Relaxed structures: PdIn on GaP(110)

The contact is strained to fit the semiconductor's face, in one or more orientations, and the learned potential PET-MAD chose the terminations. DFT then relaxed each cell, with the semiconductor's middle held.

A periodic cell with two interfaces (Ga45In24P45Pd30), relaxed in r2SCAN:
144
Lattice="3.8537 5.45 0 -7.7075 5.45 0 1.2643 -3.6302 43.5745" pbc="T T T"
Ga -1.927 2.725 0
Ga 1.927 2.725 0
P -3.854 4.088 0
P 0 4.088 0
Ga -1.927 8.175 0
P -3.854 9.537 0
Ga 0 0 1.927
P -1.927 1.363 1.927
Ga -3.854 5.45 1.927
Ga 0 5.45 1.927
P -5.781 6.812 1.927
P -1.927 6.812 1.927
Ga -1.927 2.725 3.854
Ga 1.927 2.725 3.854
P -3.854 4.087 3.854
P 0 4.088 3.854
Ga -1.927 8.175 3.854
P -3.854 9.537 3.854
Ga 0 -0.004 5.796
P -1.921 1.372 5.788
Ga -3.863 5.449 5.775
Ga 0.003 5.457 5.778
P -5.784 6.823 5.802
P -1.934 6.811 5.779
Ga -1.915 2.743 7.714
Ga 1.921 2.734 7.745
P -3.868 4.077 7.688
P 0.01 4.112 7.714
Ga -1.94 8.164 7.712
P -3.854 9.545 7.745
Ga -3.892 5.447 9.596
Ga 0.027 5.494 9.627
P -1.95 6.773 9.62
Ga 0.005 0.012 9.68
P -1.895 1.398 9.652
P -5.792 6.83 9.697
P -3.919 4.007 11.432
Ga -1.883 2.825 11.532
P 3.873 4.069 11.605
P 0.045 4.182 11.566
Ga -1.955 8.068 11.574
Ga 1.929 2.733 11.651
Ga -3.666 4.955 13.538
Ga 0.343 5.47 13.538
P -2.223 6.784 13.562
P -2.094 1.895 13.653
Ga 0.026 -0.778 13.896
P 1.88 2.013 13.976
Pd -0.222 1.446 15.03
Pd -5.519 5.36 15.161
Pd -3.684 7.9 15.155
Pd 1.635 4.05 15.271
Pd -2.988 3.321 15.359
Pd -1.054 6.07 15.498
In -2.549 0.987 16.819
In -5.266 2.975 16.78
In -0.671 3.734 16.824
In -0.062 -0.731 16.929
In -3.336 5.593 16.917
In 1.873 1.935 17.063
Pd -2.97 3.259 18.427
Pd -1.016 6.104 18.429
Pd -3.546 7.887 18.499
Pd -0.395 1.539 18.555
Pd 1.54 4.217 18.569
Pd -5.56 5.081 18.587
In -2.636 1.039 20.137
In -0.722 3.805 20.111
In -3.288 5.606 20.142
In -0.063 -0.783 20.218
In 1.893 1.95 20.223
In -5.215 2.878 20.176
Pd -2.944 3.317 21.709
Pd -1.044 6.061 21.706
Pd -0.379 1.525 21.783
Pd 1.534 4.22 21.835
Pd -5.499 5.153 21.904
Pd -3.615 7.848 21.914
In -2.664 1.065 23.398
In -5.191 2.849 23.449
In -0.73 3.795 23.387
In -0.048 -0.772 23.463
In 1.862 1.951 23.506
In -3.263 5.584 23.472
Pd -0.44 1.459 25.004
Pd -2.972 3.347 25.097
Pd 1.586 4.258 25.078
Pd -1.031 6.06 25.077
Pd -5.523 5.066 25.174
Pd -3.582 7.895 25.178
In -0.69 3.751 26.545
In -2.631 1.077 26.692
In 1.791 1.954 26.681
In -0.126 -0.659 26.816
In -5.12 2.81 26.798
In -3.243 5.547 26.786
Pd 4.073 2.433 28.098
Pd 2.152 -0.31 28.243
Pd -0.949 5.854 28.346
Pd -0.395 1.721 28.435
Pd 1.447 4.291 28.462
Pd -2.8 3.302 28.565
P -0.687 3.814 29.629
Ga -2.559 1.078 29.709
P 2.912 3.148 30.033
P -4.675 3.706 29.951
Ga 1.466 1.315 30.052
Ga -2.246 7.293 30.071
Ga -0.647 4.55 31.946
Ga -0.673 -1.011 32.016
P -2.557 0.435 31.987
P -2.533 5.995 32.031
Ga -4.459 4.636 32.069
P 1.215 0.374 32.159
Ga -2.573 1.827 33.91
P -4.472 3.21 33.943
P -0.663 3.196 33.893
Ga 1.239 1.816 33.991
P 3.18 3.141 33.967
Ga -2.552 7.311 33.965
P -2.581 0.461 35.841
Ga -0.661 4.553 35.84
Ga -0.667 -0.917 35.871
P 1.259 0.446 35.896
Ga -4.497 4.562 35.873
P -2.571 5.929 35.873
Ga -2.585 1.816 37.784
Ga 1.26 1.82 37.805
P -4.506 3.19 37.793
P -0.661 3.19 37.778
P 3.189 3.179 37.8
Ga -2.582 7.278 37.802
Ga -0.663 -0.905 39.721
P -2.589 0.457 39.721
P 1.264 0.457 39.721
Ga -4.516 4.545 39.721
Ga -0.663 4.545 39.721
P -2.589 5.907 39.721
Ga -2.589 1.82 41.648
Ga 1.264 1.82 41.648
P -4.516 3.182 41.648
P -0.663 3.182 41.648
P 3.191 3.182 41.648
Ga -2.589 7.27 41.648

A periodic cell with two interfaces (Ga42In24P42Pd22), relaxed in r2SCAN:
130
Lattice="3.8537 5.45 0 -7.7075 5.45 0 3.823 1.3396 40.8669" pbc="T T T"
Ga -1.927 2.725 0
Ga 1.927 2.725 0
P -3.854 4.088 0
P 0 4.088 0
Ga -1.927 8.175 0
P -3.854 9.537 0
Ga -3.854 5.45 1.927
Ga 0 5.45 1.927
Ga 3.854 5.45 1.927
P -5.781 6.812 1.927
P -1.927 6.812 1.927
P 1.927 6.813 1.927
Ga -1.927 2.725 3.854
Ga 1.927 2.725 3.854
P -3.854 4.087 3.854
P 0 4.087 3.854
Ga -1.927 8.175 3.854
P -3.854 9.537 3.854
Ga -3.856 5.446 5.785
Ga 3.855 5.445 5.787
Ga -0.007 5.45 5.77
P -5.78 6.814 5.782
P -1.931 6.816 5.788
P 1.925 6.806 5.77
Ga -1.933 2.716 7.691
Ga 1.929 2.727 7.709
P -3.857 4.083 7.712
P -0.008 4.08 7.68
Ga -1.933 8.168 7.729
P -3.85 9.542 7.725
Ga -3.858 5.446 9.641
Ga -0.019 5.443 9.596
P -5.769 6.82 9.639
P 1.915 6.788 9.603
Ga 3.861 5.459 9.657
P -1.94 6.818 9.672
Ga -1.955 2.705 11.505
P -0.012 4.019 11.461
P -3.867 4.051 11.55
Ga 1.962 2.748 11.556
Ga -1.954 8.179 11.626
P -3.849 9.592 11.623
Ga -0.041 5.377 13.331
P 1.845 6.798 13.432
Ga -3.824 5.383 13.478
P -5.734 6.832 13.479
Ga 3.803 5.507 13.581
P -1.935 6.811 13.552
In 1.034 7.795 15.631
In -4.678 7.628 15.731
In -0.666 4.648 15.769
Pd 2.355 4.864 15.77
Pd -1.822 7.499 15.831
In -2.575 10.132 15.83
Pd -3.684 4.879 15.972
Pd 0.425 6.21 17.84
In 1.212 3.428 17.917
In 3.247 6.257 17.919
Pd -1.726 3.425 17.984
Pd -5.483 6.18 18.004
In -2.532 6.158 18.087
Pd -3.594 8.779 18.116
In -0.773 8.82 18.088
Pd 2.209 4.804 20.121
Pd 0.313 2.101 20.246
Pd -3.569 4.751 20.185
In -0.66 4.783 20.194
In 1.258 7.499 20.247
In -2.632 10.262 20.313
In -4.559 7.517 20.36
Pd -1.681 7.512 20.361
Pd 0.213 6.148 22.419
In 1.282 3.477 22.547
In -2.67 6.103 22.515
In 3.15 6.13 22.499
In -0.701 8.924 22.545
Pd -1.631 3.408 22.559
Pd -5.528 6.187 22.627
Pd -3.531 8.89 22.713
In -0.656 4.819 24.698
Pd -1.725 7.458 24.738
In 1.124 7.485 24.678
Pd 4 7.557 24.787
Pd 0.214 10.302 24.825
In 3.085 2.122 24.891
Pd 2.294 4.881 24.92
In 5.099 4.941 24.936
Pd 2.034 8.988 26.811
In 1.183 3.331 27.008
Pd 0.045 6.173 26.957
In -0.707 8.81 26.987
Pd 4.187 3.539 27.063
In -2.805 6.288 27.085
In 2.898 6.461 27.15
P -0.032 5.454 29.234
Ga -1.997 9.606 29.242
P 3.746 5.446 29.338
Ga 1.935 9.468 29.31
P 0.026 10.922 29.337
Ga 1.864 4.024 29.455
Ga -0.045 6.81 31.17
P 1.892 8.134 31.24
P -1.944 8.223 31.181
P 1.891 2.651 31.317
Ga -3.841 6.831 31.256
Ga 3.801 6.786 31.282
P -0.038 5.443 33.122
Ga -1.942 9.532 33.148
Ga 1.882 4.07 33.189
P 3.819 5.412 33.182
Ga 1.899 9.52 33.154
P -0.012 10.894 33.163
P 1.894 2.701 35.102
Ga -3.876 6.797 35.092
Ga -0.031 6.785 35.073
Ga 3.821 6.79 35.094
P -1.949 8.161 35.077
P 1.897 8.155 35.082
Ga 1.896 4.065 37.013
P -0.031 5.427 37.013
P 3.823 5.427 37.013
Ga -1.958 9.515 37.013
Ga 1.896 9.515 37.013
P -0.031 10.877 37.013
P 1.896 2.702 38.94
Ga -3.885 6.79 38.94
Ga -0.031 6.79 38.94
Ga 3.823 6.79 38.94
P -1.958 8.152 38.94
P 1.896 8.152 38.94

A periodic cell with two interfaces (Ga56In32P56Pd40), relaxed in r2SCAN:
184
Lattice="3.8537 5.45 0 -11.5612 5.45 0 2.6309 -1.755 41.772" pbc="T T T"
Ga -5.781 2.725 0
Ga -1.927 2.725 0
Ga 1.927 2.725 0
P -7.707 4.087 0
P -3.854 4.088 0
P 0 4.088 0
Ga -5.781 8.175 0
P -7.707 9.537 0
Ga 0 0 1.927
P -1.927 1.363 1.927
Ga -7.707 5.45 1.927
Ga -3.854 5.45 1.927
Ga 0 5.45 1.927
P -9.634 6.812 1.927
P -5.781 6.812 1.927
P -1.927 6.812 1.927
Ga -5.781 2.725 3.854
Ga -1.927 2.725 3.854
Ga 1.927 2.725 3.854
P -7.707 4.088 3.854
P -3.854 4.088 3.854
P 0 4.088 3.854
Ga -5.781 8.175 3.854
P -7.707 9.537 3.854
Ga 0.005 0 5.801
P -1.937 1.34 5.787
Ga -7.717 5.445 5.785
Ga -0.018 5.436 5.786
Ga -3.844 5.455 5.777
P -9.63 6.824 5.791
P -5.786 6.803 5.766
P -1.924 6.826 5.777
Ga -1.957 2.678 7.728
Ga 1.936 2.741 7.719
Ga -5.774 2.774 7.678
P -0.033 4.028 7.691
P -7.733 4.083 7.712
P -3.828 4.099 7.704
Ga -5.797 8.167 7.681
P -7.696 9.551 7.752
P -5.804 6.75 9.542
P -1.961 1.235 9.635
Ga -0.073 5.364 9.602
Ga -3.81 5.503 9.597
P -1.896 6.868 9.577
Ga 0.071 0.006 9.708
Ga -7.722 5.404 9.675
P -9.606 6.893 9.677
Ga -5.363 2.618 11.573
Ga -5.604 7.767 11.639
P -8.016 4.16 11.677
P -3.988 4.501 11.682
Ga 1.747 2.467 11.843
P -0.11 4.333 11.79
Ga -2.287 1.755 11.901
P 4.183 4.678 12.02
Pd 1.979 4.819 12.939
Pd -9.32 5.642 13.036
Pd -2.096 3.901 13.051
Pd -0.459 6.353 13.236
Pd -7.576 8.042 13.185
Pd -0.16 1.574 13.363
Pd -4.93 5.944 13.359
Pd -3.051 8.475 13.459
In -4.551 3.415 14.7
In -7.199 5.515 14.77
In -2.668 6.167 14.858
In -2.282 1.433 15.036
In -0.176 4.048 14.966
In 3.976 4.779 15.012
In -5.301 8.151 14.964
In 2.043 2.076 15.077
Pd -6.811 3.171 16.437
Pd -4.94 5.664 16.405
Pd -2.474 3.866 16.46
Pd -9.268 5.079 16.602
Pd -0.563 6.358 16.639
Pd -0.126 1.629 16.691
Pd 1.84 4.508 16.716
Pd -7.389 7.981 16.738
In -4.628 3.376 18.141
In -7.073 5.508 18.143
In -2.793 6.183 18.178
In -5.103 8.161 18.205
In -2.283 1.418 18.348
In -0.382 4.051 18.32
In 2.015 2.061 18.352
In 3.978 4.815 18.4
Pd -6.79 3.176 19.801
Pd -4.913 5.683 19.803
Pd -9.188 5.11 19.897
Pd -0.644 6.438 19.908
Pd -7.282 7.821 19.875
Pd -2.562 3.844 19.986
Pd 1.74 4.514 20.048
Pd -0.143 1.742 20.067
In -7.008 5.492 21.544
In -5.12 8.197 21.48
In 2.098 2.101 21.586
In -4.716 3.398 21.597
In 4.011 4.759 21.574
In -2.805 6.196 21.555
In -2.365 1.416 21.651
In -0.411 4.088 21.687
Pd -0.057 1.595 23.23
Pd -6.899 3.099 23.196
Pd -9.2 5.146 23.177
Pd -7.258 7.823 23.168
Pd -2.665 3.944 23.328
Pd 1.834 4.521 23.286
Pd -4.859 5.956 23.343
Pd -0.732 6.455 23.363
In -2.268 1.435 24.837
In -0.408 4.068 24.846
In -7.053 5.52 24.82
In 2.092 2.097 24.854
In -4.807 3.449 24.931
In 4.108 4.763 24.919
In -5.17 8.342 24.893
In -2.799 6.256 25.191
Pd 1.807 4.473 26.244
Pd -2.513 3.686 26.42
Pd -0.09 1.681 26.463
Pd -0.46 6.633 26.539
Pd -7.394 7.765 26.581
Pd 2.409 -0.065 26.742
Pd -6.958 3.435 26.72
Pd -4.989 6.377 26.777
P -7.017 5.605 27.839
Ga -5.361 8.638 27.976
Ga -4.892 3.172 28.131
P -3.5 5.058 28.128
P 0.57 0.148 28.21
Ga -0.894 3.397 28.238
P 0.583 5.202 28.205
Ga 2.917 3.794 28.334
Ga -3.17 6.317 30.138
Ga -7.001 6.409 30.143
P 2.697 2.435 30.248
Ga 0.761 6.375 30.242
P -5.072 7.779 30.172
Ga 0.756 1.111 30.307
P -5.087 2.202 30.26
P -1.236 2.365 30.314
Ga -5.094 3.655 32.12
P -7.001 5.046 32.08
P -3.189 5.041 32.13
Ga -5.074 9.15 32.106
P 0.75 -0.342 32.159
Ga -1.236 3.738 32.192
Ga 2.682 3.749 32.185
P 0.724 5.049 32.177
Ga -6.993 6.411 34.031
P -5.077 7.791 34.041
Ga 0.727 1 34.087
P -5.088 2.323 34.065
P -1.218 2.343 34.089
P 2.662 2.349 34.077
Ga -3.167 6.414 34.051
Ga 0.708 6.432 34.079
P 0.715 -0.383 35.996
Ga -5.081 3.69 35.989
Ga -1.224 3.703 36.004
Ga 2.644 3.704 36.002
P -7 5.061 35.976
P -3.156 5.059 35.987
P 0.709 5.059 35.998
Ga -5.073 9.143 35.983
Ga 0.704 0.97 37.918
P -5.077 2.333 37.918
P -1.223 2.333 37.918
P 2.631 2.333 37.918
Ga -7.003 6.42 37.918
Ga -3.15 6.42 37.918
Ga 0.704 6.42 37.918
P -5.077 7.782 37.918
P 0.704 -0.392 39.845
Ga -5.077 3.695 39.845
Ga -1.223 3.695 39.845
Ga 2.631 3.695 39.845
P -7.003 5.058 39.845
P -3.15 5.057 39.845
P 0.704 5.058 39.845
Ga -5.077 9.145 39.845

A periodic cell with two interfaces (Ga25In16P25Pd16), relaxed in r2SCAN:
82
Lattice="0 5.45 0 -7.7075 0 0 1.3625 -0.9541 37.6826" pbc="T T T"
Ga -5.781 2.725 0
Ga -1.927 2.725 0
P -3.854 4.088 0
P 0 4.088 0
Ga -3.854 0 1.927
Ga 0 0 1.927
P -5.781 1.363 1.927
P -1.927 1.363 1.927
Ga -5.781 2.725 3.854
Ga -1.927 2.725 3.854
P -3.854 4.088 3.854
P 0 4.088 3.854
Ga -3.866 0.003 5.776
Ga -0.002 0.007 5.773
P -5.79 1.365 5.791
P -1.933 1.366 5.787
Ga -1.921 2.756 7.708
P -3.889 4.056 7.675
P 0.004 4.104 7.697
Ga -5.815 2.692 7.759
Ga -3.93 0.037 9.522
Ga 0.026 -0.003 9.641
P -1.933 1.318 9.581
P -5.806 1.434 9.769
P -3.647 4.326 11.551
Ga -2.362 2.327 11.654
In 0.198 3.74 11.68
Pd -5.171 2.506 11.821
Pd -3.506 0.555 13.208
In -6.285 1.138 13.876
Pd -1.169 2.274 13.887
In -3.853 3.214 14.185
In -1.259 5.007 14.151
Pd -6.477 3.896 14.255
In -2.638 1.334 16.309
In -5.205 5.031 16.44
In -0.076 3.113 16.512
Pd -0.071 0.419 16.561
Pd -5.189 2.315 16.602
Pd -2.638 4.072 16.573
Pd -3.896 0.481 18.701
Pd -1.374 2.177 18.794
In -6.494 1.313 18.913
Pd -6.49 4.027 18.942
In -3.893 3.193 18.975
In -1.372 4.914 18.995
In -5.117 -0.492 21.237
Pd 0 0.363 21.268
In -2.604 1.401 21.261
Pd -5.225 2.225 21.256
In -0.081 3.117 21.355
Pd -2.512 4.183 21.73
Pd -3.978 0.625 23.64
In -6.559 1.177 23.683
Pd -1.379 2.147 23.692
In -4.086 3.322 23.71
Pd -6.714 3.948 23.816
In -1.542 -0.496 24.313
Ga -4.406 1.604 26.018
P -6.342 3.11 26.072
Ga -0.597 1.834 26.247
P -2.508 3.178 26.195
P -4.415 0.391 28.042
Ga -6.333 4.474 28.013
P -0.557 0.375 28.073
Ga -2.494 4.502 28.127
Ga -4.426 1.771 29.967
Ga -0.55 1.767 29.987
P -6.343 3.135 29.963
P -2.487 3.112 30.009
P -4.419 0.406 31.896
P -0.559 0.401 31.906
Ga -6.34 4.492 31.901
Ga -2.492 4.496 31.914
Ga -4.418 1.771 33.829
Ga -0.564 1.771 33.829
P -6.345 3.133 33.829
P -2.491 3.133 33.829
P -4.418 0.408 35.756
P -0.564 0.408 35.756
Ga -6.345 4.496 35.756
Ga -2.491 4.496 35.756
